Relaxed structures: P21/c As2Se3(010) on F-43m GaSb(110)

1 cell of As2Se3(010) on 2 of GaSb(110), with [100] along [1-10]; the film is strained by +1.1% and +0.1% in the plane and −0.1% along its normal. The learned potential PET-MAD placed the film on the substrate, for up to three pairs of terminations. DFT then relaxed up to 6 Å on each side of the interface, with the rest of the substrate held and the rest of the film rigid, and the same atoms of each slab alone.

The strained slab of P21/c As2Se3(010) alone (20 As and 30 Se atoms), relaxed in r2SCAN+rVV10:
50
Lattice="4.3202 0 0 0 12.2194 0 0 0 38.4" pbc="T T F"
Se 4.054 11.154 7.671
Se 4.08 4.354 7.833
As 1.256 9.457 8.501
Se 2.058 1.668 8.7
As 1.285 6.06 8.655
Se 4.206 7.777 9.678
As 3.456 12.179 9.757
As 3.421 3.309 9.878
Se 1.901 10.498 10.554
Se 1.906 5.035 10.738
Se 1.551 1.444 12.618
Se 1.552 8.145 12.898
As 0.016 3.134 13.5
As 4.301 6.497 13.715
Se 3.548 10.867 13.716
As 2.14 0.392 14.718
Se 1.391 4.759 14.723
As 2.174 9.239 14.938
Se 3.713 2.035 15.537
Se 3.715 7.553 15.813
Se 3.913 11.15 17.604
Se 3.921 4.462 17.886
As 1.128 9.465 18.483
Se 1.92 1.73 18.69
As 1.173 6.107 18.703
Se 4.078 7.842 19.713
As 3.336 12.214 19.701
As 3.289 3.354 19.916
Se 1.76 10.571 20.515
Se 1.755 5.041 20.798
Se 1.551 1.444 22.588
Se 1.552 8.145 22.868
As 0.016 3.134 23.469
As 4.301 6.497 23.684
Se 3.548 10.867 23.685
As 2.14 0.392 24.687
Se 1.391 4.759 24.692
As 2.174 9.239 24.907
Se 3.713 2.035 25.506
Se 3.715 7.553 25.783
Se 4.016 11.127 27.673
Se 4.015 4.401 27.84
As 1.231 9.426 28.547
As 1.262 6.067 28.665
Se 1.994 1.669 28.766
Se 4.166 7.782 29.7
As 3.418 12.168 29.756
As 3.393 3.35 29.895
Se 1.862 10.493 30.591
Se 1.839 5.022 30.739
